Relaxed point defects in Ta4AlC3 (P63/mmc)

Each is one defect in a periodic cell, named by the atoms that it adds and removes. Nearby atoms may have rearranged, and its site needn't be the most stable one. Unless it was free, the lattice is the bulk crystal's, which may come from another functional.

One interstitial P atom (Al14C42PTa56), relaxed in r2SCAN with the lattice free:
113
Lattice="6.2647 5.4254 0 1.5662 -8.1381 0 0 0 -24.3022" pbc="T T T"
Ta 1.57 -6.322 -23.015
Ta 3.133 -3.618 -23.022
Ta 6.256 -3.62 -23.015
Ta 1.573 -0.913 -23.015
Ta 4.698 -0.902 -23.016
Ta 3.138 1.807 -23.016
Ta 6.263 1.803 -23.016
C 4.7 0.903 -21.753
C 1.578 -4.526 -21.748
C 4.697 -4.512 -21.748
C 3.125 -1.817 -21.748
C 6.262 -1.811 -21.74
C 1.568 0.906 -21.74
C 6.268 3.613 -21.74
Ta 0.001 -0.001 -20.577
Ta 3.154 0.003 -20.564
Ta 6.252 0.014 -20.564
Ta 4.693 2.692 -20.564
Ta 3.16 -5.405 -20.539
Ta 1.573 -2.748 -20.539
Ta 4.667 -2.702 -20.539
Al 1.527 -5.834 -18.232
Al 5.855 -3.902 -18.232
Al 3.133 -3.618 -18.232
Al 2.018 -1.119 -18.232
Al 4.832 -0.863 -18.232
P 0.001 -0.001 -18.232
Al 3.105 1.671 -18.232
Al 6.162 1.9 -18.232
Ta 3.16 -5.405 -15.926
Ta 1.573 -2.748 -15.926
Ta 4.667 -2.702 -15.926
Ta 0.001 -0.001 -15.888
Ta 3.154 0.003 -15.901
Ta 6.252 0.014 -15.901
Ta 4.693 2.692 -15.901
C 1.578 -4.526 -14.717
C 4.697 -4.512 -14.717
C 3.125 -1.817 -14.717
C 6.262 -1.811 -14.725
C 1.568 0.906 -14.725
C 4.7 0.903 -14.711
C 6.268 3.613 -14.725
Ta 1.57 -6.322 -13.45
Ta 3.133 -3.618 -13.443
Ta 6.257 -3.62 -13.45
Ta 1.573 -0.913 -13.45
Ta 4.698 -0.902 -13.449
Ta 3.138 1.807 -13.449
Ta 6.263 1.803 -13.449
C 3.133 -5.426 -12.111
C 1.568 -2.715 -12.111
C 4.699 -2.715 -12.111
C 0.001 -0.001 -12.115
C 3.132 -0.002 -12.108
C 6.267 -0.003 -12.108
C 4.7 2.713 -12.108
Ta 1.566 -4.521 -10.781
Ta 4.699 -4.525 -10.781
Ta 3.136 -1.809 -10.781
Ta 6.267 -1.811 -10.783
Ta 1.566 0.902 -10.783
Ta 4.7 0.903 -10.785
Ta 6.266 3.617 -10.783
C 1.566 -6.331 -9.51
C 3.133 -3.618 -9.51
C 6.266 -3.619 -9.51
C 1.568 -0.905 -9.51
C 4.7 -0.904 -9.509
C 3.134 1.806 -9.509
C 6.264 1.807 -9.509
Ta 3.133 -5.427 -8.313
Ta 1.567 -2.714 -8.313
Ta 4.7 -2.714 -8.313
Ta 0.001 -0.001 -8.314
Ta 3.132 -0.001 -8.312
Ta 6.266 -0.003 -8.312
Ta 4.701 2.713 -8.312
Al 1.569 -4.521 -6.081
Al 4.698 -4.522 -6.081
Al 3.133 -1.812 -6.081
Al 6.265 -1.812 -6.081
Al 1.566 0.905 -6.081
Al 4.7 0.903 -6.081
Al 6.268 3.616 -6.081
Ta 3.132 -0.001 -3.851
Ta 6.266 -0.003 -3.851
Ta 4.701 2.713 -3.851
Ta 3.133 -5.427 -3.849
Ta 1.567 -2.714 -3.849
Ta 4.7 -2.714 -3.849
Ta 0.001 -0.001 -3.849
C 1.566 -6.331 -2.653
C 3.133 -3.618 -2.653
C 6.266 -3.619 -2.653
C 1.568 -0.905 -2.653
C 4.7 -0.904 -2.654
C 3.134 1.806 -2.654
C 6.264 1.807 -2.654
Ta 1.566 -4.521 -1.382
Ta 4.699 -4.525 -1.382
Ta 3.136 -1.809 -1.382
Ta 6.267 -1.811 -1.38
Ta 1.566 0.902 -1.38
Ta 4.7 0.903 -1.377
Ta 6.266 3.617 -1.38
C 3.133 -5.426 -0.052
C 1.568 -2.715 -0.052
C 4.699 -2.715 -0.052
C 3.132 -0.002 -0.055
C 6.267 -0.003 -0.055
C 4.7 2.713 -0.055
C 0.001 -0.001 -0.048
